Relaxed surfaces of PtB (P-3m1)

Miller indices refer to the conventional cell with roughly a = 3.1 Å, c = 5.6 Å. A slab's termination, or an adsorbate's site, needn't be the most stable one. Unless it was free, the lattice is the bulk crystal's, which may come from another functional.

A (10-10) slab (12 B and 12 Pt atoms), relaxed in r2SCAN:
24
Lattice="3.0889 0 0 0 5.6195 0 0 0 28.487" pbc="T T F"
Pt 1.544 1.105 7.267
B 1.544 3.193 7.257
B 0 2.317 7.914
Pt 0 4.436 7.868
B 0 3.331 9.747
Pt 0 1.197 9.793
Pt 1.544 4.468 10.647
B 1.544 2.338 10.673
B 1.544 3.32 12.446
Pt 1.544 1.178 12.453
B 0 2.322 13.352
Pt 0 4.458 13.355
Pt 0 1.162 15.132
B 0 3.297 15.135
B 1.544 2.299 16.042
Pt 1.544 4.441 16.034
Pt 1.544 1.152 17.84
B 1.544 3.282 17.814
B 0 2.288 18.74
Pt 0 4.423 18.694
Pt 0 1.183 20.619
B 0 3.302 20.573
B 1.544 2.426 21.23
Pt 1.544 4.514 21.22

A (01-11) slab (14 B and 14 Pt atoms), relaxed in r2SCAN:
28
Lattice="3.0889 0 0 -1.5445 6.2237 0 0 0 29.9394" pbc="T T F"
B 1.544 3.346 7.34
Pt 0 4.757 7.537
Pt 1.544 1.29 7.893
B 0 2.642 8.083
B 0 4.544 9.635
Pt 1.544 5.965 9.866
Pt 0 2.558 10.339
B 1.544 3.97 10.71
B 1.544 5.674 11.964
Pt 1.544 0.88 12.259
Pt 1.544 3.726 12.826
B 0 5.155 13.155
B 1.544 0.591 14.364
Pt 0 2.023 14.676
Pt 0 4.876 15.263
B 0 0.084 15.576
B 0 1.744 16.785
Pt 1.544 3.173 17.113
Pt 1.544 6.019 17.68
B 1.544 1.225 17.976
B 1.544 2.929 19.229
Pt 0 4.341 19.601
Pt 1.544 0.934 20.073
B 0 2.355 20.304
B 0 4.257 21.857
Pt 1.544 5.609 22.047
Pt 0 2.141 22.402
B 1.544 3.553 22.599

A (0001) slab (6 B and 6 Pt atoms), relaxed in r2SCAN:
12
Lattice="3.0889 0 0 -1.5445 2.6751 0 0 0 28.75" pbc="T T F"
Pt 0 1.783 7.184
B 1.544 0.892 8.261
B 0 1.783 9.3
Pt 1.544 0.892 10.41
Pt 0 1.783 12.736
B 1.544 0.892 13.879
B 0 1.783 14.871
Pt 1.544 0.892 16.014
Pt 0 1.783 18.34
B 1.544 0.892 19.45
B 0 1.783 20.489
Pt 1.544 0.892 21.566

A (11-20) slab (14 B and 14 Pt atoms), relaxed in r2SCAN:
28
Lattice="5.3501 0 0 0 5.6195 0 0 0 23.4867" pbc="T T F"
Pt 1.847 1.19 7.23
B 3.501 2.362 7.173
B 1.849 3.258 7.173
Pt 3.503 4.429 7.23
Pt 4.486 1.148 8.524
Pt 0.865 4.471 8.524
B 0.865 2.34 8.663
B 4.485 3.279 8.663
Pt 1.773 1.185 10.216
B 3.576 2.29 10.162
B 1.774 3.33 10.162
Pt 3.577 4.434 10.216
Pt 4.444 1.162 11.743
B 0.876 2.323 11.743
B 4.475 3.296 11.743
Pt 0.906 4.458 11.743
Pt 1.773 1.185 13.271
B 3.576 2.29 13.324
B 1.774 3.33 13.324
Pt 3.577 4.434 13.271
B 0.865 2.34 14.824
B 4.485 3.279 14.824
Pt 4.486 1.148 14.963
Pt 0.865 4.471 14.963
Pt 1.847 1.19 16.257
B 3.501 2.362 16.313
B 1.849 3.258 16.313
Pt 3.503 4.429 16.257
